Relaxed surfaces of NiIrO4 (Cmmm)

Miller indices refer to the conventional cell with roughly a = 6.4 Å, b = 6.5 Å, c = 3.1 Å. A slab's termination, or an adsorbate's site, needn't be the most stable one. Unless it was free, the lattice is the bulk crystal's, which may come from another functional.

A (010) slab with OH added as an adsorbate (HIr8Ni8O33, net moment 0.7 μB), relaxed in r2SCAN with the first 24 atoms held:
50
Lattice="6.1349 0 0 0 6.1861 0 0 0 26.4218" pbc="T T F"
O 0 0 5.891
O 3.067 0 5.891
Ir 1.534 0 7.085
Ir 4.601 0 7.085
O 1.534 1.893 7.082
O 4.601 1.893 7.082
O 1.534 4.293 7.082
O 4.601 4.293 7.082
Ni 0 3.093 7.254
Ni 3.067 3.093 7.254
O 0 0 8.321
O 3.067 0 8.321
O 0 3.093 9.17
O 3.067 3.093 9.17
Ni 0 0 10.303
Ni 3.067 0 10.303
O 1.534 1.238 10.338
O 4.601 1.238 10.338
O 1.534 4.948 10.338
O 4.601 4.948 10.338
Ir 1.534 3.093 10.403
Ir 4.601 3.093 10.403
O 0 3.093 11.635
O 3.067 3.093 11.635
O 0 0.006 12.296
O 3.067 0.007 12.29
Ir 1.533 0.003 13.529
Ir 4.602 0.003 13.529
O 1.532 1.859 13.588
O 4.603 1.859 13.588
Ni 0 3.098 13.611
Ni 3.067 3.097 13.608
O 1.533 4.335 13.571
O 4.602 4.335 13.571
O 3.067 6.182 14.744
O 0 6.178 14.788
O 0 3.131 15.581
O 3.067 3.128 15.575
Ni 3.067 0.028 16.647
Ni 0 0.048 16.704
O 1.545 1.244 16.718
O 4.59 1.244 16.718
Ir 1.534 3.128 16.817
Ir 4.601 3.128 16.817
O 1.546 4.999 16.766
O 4.589 4.999 16.766
O 0 3.063 18.014
O 3.067 3.101 18.007
O 0 0.079 18.505
H 0 1.017 18.764

A (010) slab with O added as an adsorbate (Ir8Ni8O33, net moment 0.1 μB), relaxed in RPBE with the first 34 atoms held:
49
Lattice="6.1987 0 0 0 6.2906 0 0 0 26.7275" pbc="T T F"
O 0 0 5.893
O 3.099 0 5.893
Ir 1.55 0 7.11
Ir 4.649 0 7.11
O 1.55 1.93 7.073
O 4.649 1.93 7.073
O 1.55 4.36 7.073
O 4.649 4.36 7.073
Ni 0 3.145 7.28
Ni 3.099 3.145 7.28
O 0 0 8.361
O 3.099 0 8.361
O 0 3.145 9.249
O 3.099 3.145 9.249
Ni 0 0 10.42
Ni 3.099 0 10.42
O 1.55 1.249 10.447
O 4.649 1.249 10.447
O 1.55 5.041 10.447
O 4.649 5.041 10.447
Ir 1.55 3.145 10.499
Ir 4.649 3.145 10.499
O 0 3.145 11.747
O 3.099 3.145 11.747
O 0 0 12.48
O 3.099 0 12.48
Ir 1.55 0 13.729
Ir 4.649 0 13.729
O 1.55 1.896 13.78
O 4.649 1.896 13.78
Ni 0 3.145 13.808
Ni 3.099 3.145 13.808
O 1.55 4.395 13.78
O 4.649 4.395 13.78
O 0 0.001 14.983
O 3.099 0 14.985
O 3.099 3.142 15.841
O 0 3.144 15.884
Ni 0 6.288 16.946
Ni 3.099 6.289 16.96
Ir 1.589 3.142 17.108
Ir 4.609 3.142 17.108
O 1.557 1.21 17.192
O 4.641 1.21 17.192
O 1.558 5.075 17.189
O 4.64 5.075 17.189
O 3.099 3.145 18.335
O 0 3.145 18.412
O 0 3.134 19.716

A (010) slab with O added as an adsorbate (Ir8Ni8O33, net moment 1.3 μB), relaxed in RPBE with the first 34 atoms held:
49
Lattice="6.1987 0 0 0 6.2906 0 0 0 26.7275" pbc="T T F"
O 0 0 5.893
O 3.099 0 5.893
Ir 1.55 0 7.11
Ir 4.649 0 7.11
O 1.55 1.93 7.073
O 4.649 1.93 7.073
O 1.55 4.36 7.073
O 4.649 4.36 7.073
Ni 0 3.145 7.28
Ni 3.099 3.145 7.28
O 0 0 8.361
O 3.099 0 8.361
O 0 3.145 9.249
O 3.099 3.145 9.249
Ni 0 0 10.42
Ni 3.099 0 10.42
O 1.55 1.249 10.447
O 4.649 1.249 10.447
O 1.55 5.041 10.447
O 4.649 5.041 10.447
Ir 1.55 3.145 10.499
Ir 4.649 3.145 10.499
O 0 3.145 11.747
O 3.099 3.145 11.747
O 0 0 12.48
O 3.099 0 12.48
Ir 1.55 0 13.729
Ir 4.649 0 13.729
O 1.55 1.896 13.78
O 4.649 1.896 13.78
Ni 0 3.145 13.808
Ni 3.099 3.145 13.808
O 1.55 4.395 13.78
O 4.649 4.395 13.78
O 3.11 6.278 14.98
O 6.188 6.278 14.98
O 0.006 3.22 15.872
O 3.093 3.22 15.872
O 1.55 1.19 16.948
Ni 3.131 0.039 16.976
Ni 6.168 0.039 16.976
O 4.649 1.258 17.137
Ir 1.55 3.041 17.115
Ir 4.649 3.187 17.131
O 4.649 5.103 17.2
O 1.55 5.112 17.291
O 0.023 3.112 18.331
O 3.076 3.112 18.331
O 1.55 5.552 18.627

A (010) slab with O added as an adsorbate (Ir8Ni8O33, net moment 0.3 μB), relaxed in RPBE with the first 34 atoms held:
49
Lattice="6.1987 0 0 0 6.2906 0 0 0 26.7275" pbc="T T F"
O 0 0 5.893
O 3.099 0 5.893
Ir 1.55 0 7.11
Ir 4.649 0 7.11
O 1.55 1.93 7.073
O 4.649 1.93 7.073
O 1.55 4.36 7.073
O 4.649 4.36 7.073
Ni 0 3.145 7.28
Ni 3.099 3.145 7.28
O 0 0 8.361
O 3.099 0 8.361
O 0 3.145 9.249
O 3.099 3.145 9.249
Ni 0 0 10.42
Ni 3.099 0 10.42
O 1.55 1.249 10.447
O 4.649 1.249 10.447
O 1.55 5.041 10.447
O 4.649 5.041 10.447
Ir 1.55 3.145 10.499
Ir 4.649 3.145 10.499
O 0 3.145 11.747
O 3.099 3.145 11.747
O 0 0 12.48
O 3.099 0 12.48
Ir 1.55 0 13.729
Ir 4.649 0 13.729
O 1.55 1.896 13.78
O 4.649 1.896 13.78
Ni 0 3.145 13.808
Ni 3.099 3.145 13.808
O 1.55 4.395 13.78
O 4.649 4.395 13.78
O 0 6.288 14.972
O 3.099 6.288 14.973
O 3.101 3.148 15.794
O 0.001 3.147 15.97
Ni 0.002 6.288 16.908
Ni 3.101 6.288 16.939
O 1.571 1.208 17.133
O 4.631 1.206 17.133
O 1.57 5.082 17.149
O 4.63 5.08 17.149
Ir 1.608 3.145 17.171
Ir 4.592 3.143 17.172
O 3.1 3.14 18.365
O 0.678 3.141 18.866
O 5.522 3.139 18.866

A (010) slab with Cl added as an adsorbate (ClIr8Ni8O32, net moment 0.4 μB), relaxed in RPBE with the first 34 atoms held:
49
Lattice="6.1987 0 0 0 6.2906 0 0 0 26.7275" pbc="T T F"
O 0 0 5.893
O 3.099 0 5.893
Ir 1.55 0 7.11
Ir 4.649 0 7.11
O 1.55 1.93 7.073
O 4.649 1.93 7.073
O 1.55 4.36 7.073
O 4.649 4.36 7.073
Ni 0 3.145 7.28
Ni 3.099 3.145 7.28
O 0 0 8.361
O 3.099 0 8.361
O 0 3.145 9.249
O 3.099 3.145 9.249
Ni 0 0 10.42
Ni 3.099 0 10.42
O 1.55 1.249 10.447
O 4.649 1.249 10.447
O 1.55 5.041 10.447
O 4.649 5.041 10.447
Ir 1.55 3.145 10.499
Ir 4.649 3.145 10.499
O 0 3.145 11.747
O 3.099 3.145 11.747
O 0 0 12.48
O 3.099 0 12.48
Ir 1.55 0 13.729
Ir 4.649 0 13.729
O 1.55 1.896 13.78
O 4.649 1.896 13.78
Ni 0 3.145 13.808
Ni 3.099 3.145 13.808
O 1.55 4.395 13.78
O 4.649 4.395 13.78
O 0 0 15.005
O 3.099 0 14.955
O 0 3.145 15.842
O 3.099 3.145 15.825
Ni 3.099 0 16.904
Ni 0 0 17.009
O 1.573 1.232 17.037
O 4.626 1.232 17.037
O 1.573 5.058 17.037
O 4.626 5.058 17.037
Ir 1.551 3.145 17.089
Ir 4.648 3.145 17.089
O 0 3.145 18.299
O 3.099 3.145 18.302
Cl 0 0 19.208

A (010) slab with N added as an adsorbate (Ir8NNi8O32), relaxed in RPBE with the first 34 atoms held:
49
Lattice="6.1987 0 0 0 6.2906 0 0 0 26.7275" pbc="T T F"
O 0 0 5.893
O 3.099 0 5.893
Ir 1.55 0 7.11
Ir 4.649 0 7.11
O 1.55 1.93 7.073
O 4.649 1.93 7.073
O 1.55 4.36 7.073
O 4.649 4.36 7.073
Ni 0 3.145 7.28
Ni 3.099 3.145 7.28
O 0 0 8.361
O 3.099 0 8.361
O 0 3.145 9.249
O 3.099 3.145 9.249
Ni 0 0 10.42
Ni 3.099 0 10.42
O 1.55 1.249 10.447
O 4.649 1.249 10.447
O 1.55 5.041 10.447
O 4.649 5.041 10.447
Ir 1.55 3.145 10.499
Ir 4.649 3.145 10.499
O 0 3.145 11.747
O 3.099 3.145 11.747
O 0 0 12.48
O 3.099 0 12.48
Ir 1.55 0 13.729
Ir 4.649 0 13.729
O 1.55 1.896 13.78
O 4.649 1.896 13.78
Ni 0 3.145 13.808
Ni 3.099 3.145 13.808
O 1.55 4.395 13.78
O 4.649 4.395 13.78
O 3.128 0 14.976
O 6.17 0 14.976
O 0.004 3.145 15.988
O 3.095 3.145 15.988
Ni 3.243 0 16.892
Ni 6.055 0 16.892
O 1.55 1.099 17.106
O 1.55 5.192 17.106
Ir 4.649 3.145 17.234
O 4.649 1.224 17.277
Ir 1.55 3.145 17.289
O 4.649 5.067 17.277
N 1.55 0 18.12
O 3.106 3.145 18.469
O 6.192 3.145 18.469

A (010) slab with N added as an adsorbate (Ir8NNi8O32, net moment 0.7 μB), relaxed in RPBE with the first 34 atoms held:
49
Lattice="6.1987 0 0 0 6.2906 0 0 0 26.7275" pbc="T T F"
O 0 0 5.893
O 3.099 0 5.893
Ir 1.55 0 7.11
Ir 4.649 0 7.11
O 1.55 1.93 7.073
O 4.649 1.93 7.073
O 1.55 4.36 7.073
O 4.649 4.36 7.073
Ni 0 3.145 7.28
Ni 3.099 3.145 7.28
O 0 0 8.361
O 3.099 0 8.361
O 0 3.145 9.249
O 3.099 3.145 9.249
Ni 0 0 10.42
Ni 3.099 0 10.42
O 1.55 1.249 10.447
O 4.649 1.249 10.447
O 1.55 5.041 10.447
O 4.649 5.041 10.447
Ir 1.55 3.145 10.499
Ir 4.649 3.145 10.499
O 0 3.145 11.747
O 3.099 3.145 11.747
O 0 0 12.48
O 3.099 0 12.48
Ir 1.55 0 13.729
Ir 4.649 0 13.729
O 1.55 1.896 13.78
O 4.649 1.896 13.78
Ni 0 3.145 13.808
Ni 3.099 3.145 13.808
O 1.55 4.395 13.78
O 4.649 4.395 13.78
O 3.101 0 14.977
O 6.19 0 14.976
O 3.094 3.146 15.742
O 6.136 3.145 15.952
Ni 3.062 0 16.94
Ni 6.157 0.001 16.93
O 1.508 1.19 17.136
Ir 4.515 3.146 17.088
O 1.508 5.101 17.134
O 4.592 1.209 17.186
Ir 1.5 3.145 17.218
O 4.591 5.083 17.186
O 3.049 3.147 18.328
N 0.582 3.146 18.901
O 5.547 3.148 18.924

A (010) slab with O added as an adsorbate (Ir8Ni8O33, net moment 0.1 μB), relaxed in r2SCAN with the first 24 atoms held:
49
Lattice="6.1349 0 0 0 6.1861 0 0 0 26.4218" pbc="T T F"
O 0 0 5.891
O 3.067 0 5.891
Ir 1.534 0 7.085
Ir 4.601 0 7.085
O 1.534 1.893 7.082
O 4.601 1.893 7.082
O 1.534 4.293 7.082
O 4.601 4.293 7.082
Ni 0 3.093 7.254
Ni 3.067 3.093 7.254
O 0 0 8.321
O 3.067 0 8.321
O 0 3.093 9.17
O 3.067 3.093 9.17
Ni 0 0 10.303
Ni 3.067 0 10.303
O 1.534 1.238 10.338
O 4.601 1.238 10.338
O 1.534 4.948 10.338
O 4.601 4.948 10.338
Ir 1.534 3.093 10.403
Ir 4.601 3.093 10.403
O 0 3.093 11.635
O 3.067 3.093 11.635
O 0 6.119 12.303
O 3.068 6.127 12.299
O 1.528 1.816 13.525
O 4.608 1.816 13.524
Ir 1.529 6.148 13.538
Ir 4.606 6.148 13.538
Ni 0 3.041 13.619
Ni 3.068 3.045 13.592
O 1.535 4.29 13.633
O 4.6 4.29 13.633
O 0 0.006 14.788
O 3.068 0.016 14.756
O 3.068 2.768 15.545
O 0 2.869 15.591
O 1.596 4.806 16.599
O 4.539 4.806 16.599
Ni 3.068 6.063 16.664
Ir 1.569 2.945 16.801
Ir 4.566 2.945 16.802
Ni 0 5.943 16.779
O 1.513 1.058 16.997
O 4.623 1.058 16.999
O 3.067 3.043 18.01
O 6.134 3.442 18.069
O 0 4.714 18.517

A (010) slab with O added as an adsorbate (Ir8Ni8O33, net moment 1.8 μB), relaxed in r2SCAN with the first 24 atoms held:
49
Lattice="6.1349 0 0 0 6.1861 0 0 0 26.4218" pbc="T T F"
O 0 0 5.891
O 3.067 0 5.891
Ir 1.534 0 7.085
Ir 4.601 0 7.085
O 1.534 1.893 7.082
O 4.601 1.893 7.082
O 1.534 4.293 7.082
O 4.601 4.293 7.082
Ni 0 3.093 7.254
Ni 3.067 3.093 7.254
O 0 0 8.321
O 3.067 0 8.321
O 0 3.093 9.17
O 3.067 3.093 9.17
Ni 0 0 10.303
Ni 3.067 0 10.303
O 1.534 1.238 10.338
O 4.601 1.238 10.338
O 1.534 4.948 10.338
O 4.601 4.948 10.338
Ir 1.534 3.093 10.403
Ir 4.601 3.093 10.403
O 0 3.093 11.635
O 3.067 3.093 11.635
O 0 0 12.292
O 3.067 0 12.299
Ir 1.535 0 13.532
Ir 4.6 0 13.532
O 1.536 1.857 13.577
O 4.599 1.857 13.577
Ni 0 3.093 13.604
Ni 3.067 3.093 13.606
O 1.536 4.329 13.577
O 4.599 4.329 13.577
O 0 0 14.74
O 3.067 0 14.798
O 0 3.093 15.56
O 3.067 3.093 15.573
Ni 0 0 16.636
Ni 3.067 0 16.723
O 1.508 1.204 16.749
O 4.627 1.204 16.749
O 1.508 4.982 16.749
O 4.627 4.982 16.749
Ir 1.532 3.093 16.801
Ir 4.603 3.093 16.801
O 0 3.093 17.993
O 3.067 3.093 17.984
O 3.067 0 18.429

A (010) slab with C added as an adsorbate (CIr8Ni8O32, net moment 0.4 μB), relaxed in RPBE with the first 34 atoms held:
49
Lattice="6.1987 0 0 0 6.2906 0 0 0 26.7275" pbc="T T F"
O 0 0 5.893
O 3.099 0 5.893
Ir 1.55 0 7.11
Ir 4.649 0 7.11
O 1.55 1.93 7.073
O 4.649 1.93 7.073
O 1.55 4.36 7.073
O 4.649 4.36 7.073
Ni 0 3.145 7.28
Ni 3.099 3.145 7.28
O 0 0 8.361
O 3.099 0 8.361
O 0 3.145 9.249
O 3.099 3.145 9.249
Ni 0 0 10.42
Ni 3.099 0 10.42
O 1.55 1.249 10.447
O 4.649 1.249 10.447
O 1.55 5.041 10.447
O 4.649 5.041 10.447
Ir 1.55 3.145 10.499
Ir 4.649 3.145 10.499
O 0 3.145 11.747
O 3.099 3.145 11.747
O 0 0 12.48
O 3.099 0 12.48
Ir 1.55 0 13.729
Ir 4.649 0 13.729
O 1.55 1.896 13.78
O 4.649 1.896 13.78
Ni 0 3.145 13.808
Ni 3.099 3.145 13.808
O 1.55 4.395 13.78
O 4.649 4.395 13.78
O 3.119 0 14.974
O 6.179 0 14.974
O 0.005 3.145 15.966
O 3.095 3.145 15.966
Ni 3.251 0 16.927
Ni 6.047 0 16.927
O 1.55 1.096 17.128
O 1.55 5.194 17.128
Ir 1.55 3.145 17.249
Ir 4.649 3.145 17.212
O 4.649 1.222 17.282
O 4.649 5.068 17.282
C 1.55 0 18.099
O 0.011 3.145 18.435
O 3.088 3.145 18.435

A (010) slab with C added as an adsorbate (CIr8Ni8O32, net moment 1.6 μB), relaxed in RPBE with the first 34 atoms held:
49
Lattice="6.1987 0 0 0 6.2906 0 0 0 26.7275" pbc="T T F"
O 0 0 5.893
O 3.099 0 5.893
Ir 1.55 0 7.11
Ir 4.649 0 7.11
O 1.55 1.93 7.073
O 4.649 1.93 7.073
O 1.55 4.36 7.073
O 4.649 4.36 7.073
Ni 0 3.145 7.28
Ni 3.099 3.145 7.28
O 0 0 8.361
O 3.099 0 8.361
O 0 3.145 9.249
O 3.099 3.145 9.249
Ni 0 0 10.42
Ni 3.099 0 10.42
O 1.55 1.249 10.447
O 4.649 1.249 10.447
O 1.55 5.041 10.447
O 4.649 5.041 10.447
Ir 1.55 3.145 10.499
Ir 4.649 3.145 10.499
O 0 3.145 11.747
O 3.099 3.145 11.747
O 0 0 12.48
O 3.099 0 12.48
Ir 1.55 0 13.729
Ir 4.649 0 13.729
O 1.55 1.896 13.78
O 4.649 1.896 13.78
Ni 0 3.145 13.808
Ni 3.099 3.145 13.808
O 1.55 4.395 13.78
O 4.649 4.395 13.78
O 3.124 0 15.003
O 6.174 0 15.003
O 3.384 3.145 16.132
O 5.914 3.145 16.132
Ir 1.55 3.145 16.574
O 1.55 1.25 16.948
O 1.55 5.041 16.948
Ni 3.14 0 16.996
Ni 6.158 0 16.996
Ir 4.649 3.145 17.524
O 4.649 1.212 17.597
O 4.649 5.078 17.597
C 1.55 3.145 18.73
O 0.389 3.145 19.164
O 2.71 3.145 19.164

A (010) slab with CH3 added as an adsorbate (CH3Ir8Ni8O32, net moment 0.9 μB), relaxed in r2SCAN with the first 24 atoms held:
52
Lattice="6.1349 0 0 0 6.1861 0 0 0 26.4218" pbc="T T F"
O 0 0 5.891
O 3.067 0 5.891
Ir 1.534 0 7.085
Ir 4.601 0 7.085
O 1.534 1.893 7.082
O 4.601 1.893 7.082
O 1.534 4.293 7.082
O 4.601 4.293 7.082
Ni 0 3.093 7.254
Ni 3.067 3.093 7.254
O 0 0 8.321
O 3.067 0 8.321
O 0 3.093 9.17
O 3.067 3.093 9.17
Ni 0 0 10.303
Ni 3.067 0 10.303
O 1.534 1.238 10.338
O 4.601 1.238 10.338
O 1.534 4.948 10.338
O 4.601 4.948 10.338
Ir 1.534 3.093 10.403
Ir 4.601 3.093 10.403
O 0 3.093 11.635
O 3.067 3.093 11.635
O 0 0.005 12.294
O 3.067 0.005 12.295
Ir 1.534 0.003 13.531
Ir 4.601 0.003 13.531
O 1.533 1.858 13.591
O 4.601 1.858 13.591
Ni 0 3.097 13.624
Ni 3.067 3.096 13.597
O 1.533 4.334 13.581
O 4.602 4.334 13.581
O 0 6.184 14.768
O 3.067 6.183 14.773
O 0 3.11 15.611
O 3.067 3.116 15.575
Ni 0 0.022 16.675
Ni 3.067 0.013 16.693
Ir 1.567 3.107 16.816
Ir 4.568 3.107 16.816
O 1.542 1.213 16.885
O 4.593 1.213 16.885
O 1.531 5.001 16.921
O 4.604 5.001 16.921
O 3.067 3.096 18.036
O 0 3.045 18.123
H 0 4.855 19.151
C 0 3.777 19.337
H 0.897 3.508 19.894
H 5.238 3.508 19.894
